Relaxed structures: GaN/Al0.5Ga0.5N on ZnO(0001)

Each layer is strained to the substrate's lattice, and an alloy is one quasirandom cell.

A superlattice of the two layers (Al14Ga34N48), relaxed in r2SCAN:
96
Lattice="6.456 0 0 -3.228 5.5911 0 0 0 30.4701" pbc="T T T"
N 1.615 0.931 0.615
N -0.003 3.727 0.62
N 3.231 3.726 0.625
N 4.842 0.935 0.677
Ga -1.613 4.661 1.25
Ga 0.008 1.868 1.256
Ga 3.22 1.867 1.259
Ga 1.613 4.651 1.253
N 0.004 1.865 3.22
N 3.224 1.865 3.221
N -1.614 4.66 3.216
N 1.614 4.656 3.218
Ga 1.614 0.931 3.835
Ga 4.842 0.931 3.825
Ga 0 3.728 3.833
Ga 3.229 3.728 3.832
N 1.614 0.931 5.799
N 4.842 0.932 5.792
N 0 3.728 5.798
N 3.229 3.728 5.797
Ga -0.001 1.863 6.408
Ga 3.229 1.863 6.408
Ga -1.614 4.659 6.411
Ga 1.614 4.66 6.408
N -0.001 1.863 8.374
N 3.229 1.863 8.374
N -1.614 4.658 8.376
N 1.614 4.659 8.374
Ga 1.614 0.932 8.985
Ga 4.842 0.931 8.988
Ga 0.001 3.727 8.988
Ga 3.227 3.727 8.988
N 1.614 0.932 10.95
N 4.842 0.931 10.954
N 0.001 3.727 10.954
N 3.227 3.727 10.954
Ga 0.001 1.862 11.565
Ga 3.227 1.862 11.565
Ga -1.614 4.66 11.562
Ga 1.614 4.659 11.57
N 0.002 1.862 13.53
N 3.226 1.861 13.53
N -1.613 4.661 13.526
N 1.614 4.659 13.539
Ga 4.842 0.935 14.146
Ga -0.004 3.725 14.144
Ga 3.233 3.726 14.143
Ga 1.614 0.93 14.15
N 1.614 0.929 16.126
N 4.843 0.974 16.114
N -0.039 3.706 16.11
N 3.267 3.707 16.105
Al 0.004 1.864 16.673
Al 3.224 1.864 16.668
Al -1.615 4.66 16.679
Ga 1.615 4.657 16.671
N 0.037 1.883 18.572
N 3.191 1.886 18.561
N 1.616 4.619 18.623
N -1.616 4.66 18.585
Al 1.619 0.933 19.145
Al -0.005 3.726 19.148
Ga 4.838 0.939 19.16
Al 3.234 3.721 19.153
N 1.654 0.951 21.049
N -0.002 3.728 21.041
N 4.805 0.953 21.115
N 3.231 3.683 21.051
Ga 0.009 1.865 21.661
Al 3.221 1.869 21.67
Ga 1.618 4.65 21.67
Ga -1.618 4.66 21.66
N 0.004 1.864 23.613
N 3.222 1.908 23.577
N -1.652 4.642 23.623
N 1.649 4.637 23.639
Ga 1.62 0.933 24.215
Ga 4.834 0.939 24.204
Ga -0.006 3.729 24.214
Al 3.231 3.721 24.207
N 3.268 3.703 26.11
N 1.617 0.93 26.184
N 4.839 0.975 26.169
N -0.039 3.708 26.17
Al 0.003 1.865 26.722
Al 3.225 1.871 26.719
Al -1.62 4.657 26.721
Ga 1.62 4.654 26.713
N 0.037 1.885 28.615
N 3.191 1.89 28.613
N -1.618 4.658 28.626
N 1.617 4.617 28.664
Al 1.614 0.932 29.184
Ga 4.842 0.939 29.199
Al -0.006 3.725 29.193
Al 3.234 3.726 29.201

A superlattice of the two layers (Al12Ga36N48), relaxed in r2SCAN:
96
Lattice="6.456 0 0 -3.228 5.5911 0 0 0 30.4701" pbc="T T T"
N 3.224 1.865 0.616
N 0.003 1.865 0.669
N -1.614 4.66 0.665
N 1.614 4.657 0.667
Ga 1.62 0.935 1.268
Ga 4.835 0.936 1.259
Ga -0.001 3.728 1.275
Ga 3.228 3.721 1.266
N 1.616 0.933 3.229
N 4.839 0.934 3.224
N -0.001 3.728 3.234
N 3.228 3.725 3.228
Ga -0.001 1.863 3.838
Ga 3.228 1.864 3.843
Ga -1.615 4.66 3.84
Ga 1.614 4.661 3.838
N -0.001 1.863 5.801
N 3.228 1.864 5.804
N -1.615 4.66 5.802
N 1.614 4.66 5.8
Ga 1.613 0.932 6.413
Ga 4.842 0.932 6.413
Ga 0 3.727 6.41
Ga 3.227 3.728 6.413
N 1.613 0.932 8.375
N 4.842 0.932 8.374
N 0 3.727 8.373
N 3.227 3.727 8.375
Ga -0.001 1.864 8.985
Ga 3.228 1.864 8.985
Ga -1.614 4.659 8.983
Ga 1.613 4.66 8.985
N -0.001 1.864 10.947
N 3.228 1.863 10.947
N -1.614 4.659 10.944
N 1.613 4.66 10.947
Ga 1.613 0.93 11.554
Ga 4.842 0.932 11.56
Ga -0.002 3.728 11.557
Ga 3.229 3.728 11.554
N 1.613 0.929 13.514
N 4.842 0.931 13.524
N -0.003 3.728 13.519
N 3.23 3.729 13.514
Ga 0.003 1.864 14.131
Ga 3.224 1.865 14.125
Ga -1.616 4.66 14.136
Ga 1.615 4.656 14.128
N 0.036 1.882 16.095
N 3.191 1.884 16.083
N 1.616 4.618 16.091
N -1.616 4.66 16.11
Al 0 3.729 16.644
Al 1.618 0.932 16.653
Ga 4.837 0.931 16.656
Al 3.228 3.724 16.65
N 0.001 3.73 18.535
N 3.228 3.684 18.545
N 4.805 0.95 18.609
N 1.654 0.951 18.55
Ga 0.008 1.865 19.153
Al 3.222 1.87 19.162
Ga 1.618 4.65 19.168
Ga -1.617 4.658 19.153
N 0.005 1.864 21.102
N 3.223 1.907 21.066
N -1.65 4.641 21.112
N 1.65 4.636 21.131
Ga 1.621 0.932 21.702
Ga 4.836 0.939 21.692
Ga -0.005 3.729 21.705
Al 3.233 3.72 21.695
N 3.27 3.704 23.594
N 1.617 0.93 23.668
N 4.841 0.975 23.653
N -0.038 3.707 23.66
Al 0.004 1.863 24.208
Al 3.226 1.871 24.199
Al -1.62 4.657 24.208
Ga 1.623 4.654 24.199
N 0.037 1.882 26.098
N 3.191 1.89 26.087
N 1.62 4.619 26.148
N -1.62 4.66 26.11
Al 1.618 0.934 26.667
Ga 4.839 0.941 26.682
Al -0.006 3.725 26.666
Al 3.234 3.722 26.683
N 1.652 0.953 28.567
N 4.806 0.955 28.631
N -0.003 3.727 28.554
N 3.232 3.683 28.577
Ga 0.008 1.866 29.184
Al 3.222 1.867 29.185
Ga -1.614 4.661 29.177
Ga 1.615 4.652 29.181
